Relaxed surfaces of BaPd2Au3 (P6/mmm)

Miller indices refer to the conventional cell with roughly a = 5.7 Å, c = 4.6 Å. A slab's termination, or an adsorbate's site, needn't be the most stable one. Unless it was free, the lattice is the bulk crystal's, which may come from another functional.

A (10-10) slab (6 Au, 2 Ba and 4 Pd atoms), relaxed in RPBE with the first 6 atoms held:
12
Lattice="4.6087 0 0 0 5.7681 0 0 0 24.1256" pbc="T T F"
Au 2.304 2.884 6.589
Ba 0 0 6.772
Pd 0 2.884 8.227
Au 2.304 1.442 9.148
Au 2.304 4.326 9.148
Pd 0 0 9.98
Au 2.304 0 11.694
Ba 0 2.884 11.694
Pd 0 0 13.597
Au 2.304 1.469 14.157
Au 2.304 4.299 14.157
Pd 0 2.884 14.7

A (10-10) slab with S added as an adsorbate (12 Au, 4 Ba, 8 Pd and 1 S atoms), relaxed in RPBE with the first 12 atoms held:
25
Lattice="4.6087 5.7681 0 -4.6087 5.7681 0 0 0 24.1256" pbc="T T F"
Pd 0 2.884 6.989
Pd 0 8.652 6.989
Au -2.304 4.3 7.518
Au 2.304 4.3 7.518
Au -2.304 7.237 7.518
Au 2.304 7.237 7.518
Pd 0 0 8.091
Pd 0 5.768 8.091
Ba 0 2.884 9.98
Au -2.304 5.768 9.98
Au 2.304 5.768 9.98
Ba 0 8.652 9.98
Pd 0.002 0.008 11.74
Pd -0.002 5.775 11.739
Au 2.303 7.239 12.442
Au -2.304 7.265 12.412
Au -2.304 4.36 12.492
Au 2.303 4.391 12.6
Pd -0.023 2.944 13.285
Pd 0.021 8.715 13.286
Au -2.305 8.6 14.933
Au 2.304 8.528 14.983
Ba -4.549 5.82 15.13
Ba -0.06 5.82 15.129
S -2.304 7.122 16.764

A (10-10) slab with S added as an adsorbate (12 Au, 4 Ba, 8 Pd and 1 S atoms), relaxed in RPBE with the first 12 atoms held:
25
Lattice="4.6087 5.7681 0 -4.6087 5.7681 0 0 0 24.1256" pbc="T T F"
Pd 0 2.884 6.989
Pd 0 8.652 6.989
Au -2.304 4.3 7.518
Au 2.304 4.3 7.518
Au -2.304 7.237 7.518
Au 2.304 7.237 7.518
Pd 0 0 8.091
Pd 0 5.768 8.091
Ba 0 2.884 9.98
Au -2.304 5.768 9.98
Au 2.304 5.768 9.98
Ba 0 8.652 9.98
Pd 0 0.108 11.674
Pd 0 5.66 11.675
Au -2.386 4.327 12.5
Au 2.386 4.326 12.5
Au -2.223 7.21 12.5
Au 2.223 7.21 12.5
Pd 0 2.884 13.057
Pd 0 8.652 13.662
Ba 0 0.047 14.969
Au -2.124 2.884 15.007
Au 2.124 2.884 15.007
Ba 0 5.721 14.97
S 0 2.884 16.404

A (10-10) slab with S added as an adsorbate (12 Au, 4 Ba, 8 Pd and 1 S atoms), relaxed in RPBE with the first 12 atoms held:
25
Lattice="4.6087 5.7681 0 -4.6087 5.7681 0 0 0 24.1256" pbc="T T F"
Au -2.304 2.884 6.589
Au 2.304 2.884 6.589
Ba 0 0 6.772
Ba 0 5.768 6.772
Pd 0 2.884 8.227
Pd 0 8.652 8.227
Au -2.304 4.326 9.148
Au 2.304 4.326 9.148
Au -2.304 7.21 9.148
Au 2.304 7.21 9.148
Pd 0 0 9.98
Pd 0 5.768 9.98
Au -2.304 5.745 11.664
Au 2.304 5.792 11.664
Ba 0.01 2.884 11.759
Ba -0.01 8.652 11.759
Pd 0 0 13.353
Pd 0 5.768 13.353
Au 2.304 4.225 14.153
Au -2.304 4.529 14.185
Au 2.304 7.007 14.185
Au -2.304 7.312 14.153
Pd -0.073 2.884 14.969
Pd 0.073 8.652 14.969
S -2.304 2.884 15.892

A (10-10) slab with S added as an adsorbate (12 Au, 4 Ba, 8 Pd and 1 S atoms), relaxed in RPBE with the first 12 atoms held:
25
Lattice="4.6087 5.7681 0 -4.6087 5.7681 0 0 0 24.1256" pbc="T T F"
Pd 0 2.884 6.989
Pd 0 8.652 6.989
Au -2.304 4.3 7.518
Au 2.304 4.3 7.518
Au -2.304 7.237 7.518
Au 2.304 7.237 7.518
Pd 0 0 8.091
Pd 0 5.768 8.091
Ba 0 2.884 9.98
Au -2.304 5.768 9.98
Au 2.304 5.768 9.98
Ba 0 8.652 9.98
Pd 0 0 11.738
Pd 0 5.768 11.738
Au -2.304 4.349 12.514
Au 2.304 4.324 12.471
Au -2.304 7.212 12.471
Au 2.304 7.187 12.514
Pd -0.03 2.884 13.286
Pd 0.03 8.652 13.286
Au 2.304 2.884 14.875
Au -2.304 2.884 15.005
Ba 0 0 15.094
Ba 0 5.768 15.094
S 2.304 2.884 17.124

A (10-10) slab (12 Au, 4 Ba and 8 Pd atoms), relaxed in RPBE with the first 12 atoms held:
24
Lattice="4.6087 5.7681 0 -4.6087 5.7681 0 0 0 24.1256" pbc="T T F"
Pd 0 2.884 6.989
Pd 0 8.652 6.989
Au -2.304 4.3 7.518
Au 2.304 4.3 7.518
Au -2.304 7.237 7.518
Au 2.304 7.237 7.518
Pd 0 0 8.091
Pd 0 5.768 8.091
Ba 0 2.884 9.98
Au -2.304 5.768 9.98
Au 2.304 5.768 9.98
Ba 0 8.652 9.98
Pd 0 5.77 11.717
Pd 0 11.534 11.716
Au -2.303 4.328 12.517
Au 2.303 4.327 12.517
Au -2.306 7.209 12.517
Au 2.306 7.209 12.517
Pd 0 2.884 13.424
Pd 0 8.652 13.416
Ba 0 0.001 14.896
Ba 0 5.767 14.898
Au -2.305 2.884 15.064
Au 2.305 2.884 15.064
